Relaxed surfaces of TiNiZn2 (F-43m)

Miller indices refer to the conventional cell with roughly a = 5.9 Å. A slab's termination, or an adsorbate's site, needn't be the most stable one. Unless it was free, the lattice is the bulk crystal's, which may come from another functional.

A (110) slab (4 Ni, 4 Ti and 8 Zn atoms), relaxed in RPBE:
16
Lattice="4.2956 0 0 0 6.0749 0 0 0 21.1434" pbc="T T F"
Zn 2.148 4.429 6.765
Zn 0 2.999 7.383
Ni 2.148 1.501 7.512
Ti 0 5.981 7.508
Ti 2.148 3.175 9.294
Zn 2.148 6.071 9.481
Zn 0 1.541 9.587
Ni 0 4.677 9.611
Ni 2.148 1.64 11.533
Zn 2.148 4.579 11.557
Zn 0 3.033 11.663
Ti 0 0.138 11.849
Ti 2.148 2.944 13.635
Ni 0 4.539 13.631
Zn 2.148 6.037 13.76
Zn 0 1.391 14.378

A (110) slab with N added as an adsorbate (1 N, 8 Ni, 8 Ti and 16 Zn atoms), relaxed in RPBE with the first 16 atoms held:
33
Lattice="4.2956 6.0749 0 -4.2956 6.0749 0 0 0 21.1434" pbc="T T F"
Zn -2.148 4.429 5.515
Zn 2.148 4.429 5.515
Zn 0 2.999 6.133
Zn 0 9.074 6.133
Ti 0 5.981 6.258
Ni -2.148 7.576 6.262
Ni 2.148 7.576 6.262
Ti 0 12.056 6.258
Ti -2.148 3.175 8.044
Ti 2.148 3.175 8.044
Zn -2.148 6.071 8.231
Zn 2.148 6.071 8.231
Zn 0 1.541 8.337
Zn 0 7.616 8.337
Ni 0 4.677 8.361
Ni 0 10.752 8.361
Zn 0 3.08 10.284
Ni -2.15 7.719 10.294
Ni 2.15 7.719 10.294
Zn -2.177 4.523 10.387
Zn 2.177 4.523 10.387
Zn 0 9.116 10.433
Ti 0 6.181 10.472
Ti 0 0.181 10.662
Ni 0 4.653 12.307
Ti -1.748 2.831 12.515
Ti 1.748 2.831 12.515
Zn -2.058 6.041 12.485
Zn 2.058 6.041 12.485
Ni 0 10.601 12.453
Zn 0 7.766 12.801
N 0 2.827 13.307
Zn 0 0.759 13.427

A (110) slab (8 Ni, 8 Ti and 16 Zn atoms), relaxed in RPBE with the first 16 atoms held:
32
Lattice="4.2956 6.0749 0 -4.2956 6.0749 0 0 0 21.1434" pbc="T T F"
Zn -2.148 4.429 5.515
Zn 2.148 4.429 5.515
Zn 0 2.999 6.133
Zn 0 9.074 6.133
Ti 0 5.981 6.258
Ni -2.148 7.576 6.262
Ni 2.148 7.576 6.262
Ti 0 12.056 6.258
Ti -2.148 3.175 8.044
Ti 2.148 3.175 8.044
Zn -2.148 6.071 8.231
Zn 2.148 6.071 8.231
Zn 0 1.541 8.337
Zn 0 7.616 8.337
Ni 0 4.677 8.361
Ni 0 10.752 8.361
Zn -2.153 4.583 10.307
Zn 2.153 4.583 10.307
Ni -2.148 7.71 10.28
Ni 2.148 7.71 10.28
Zn 0 3.038 10.405
Zn 0 9.108 10.414
Ti 0 0.147 10.614
Ti 0 6.214 10.603
Ni 0 4.534 12.377
Ti -2.163 9.011 12.378
Ti 2.163 9.011 12.378
Ni 0 10.607 12.383
Zn -2.144 6.033 12.513
Zn 2.144 6.033 12.513
Zn 0 1.374 13.147
Zn 0 7.482 13.117
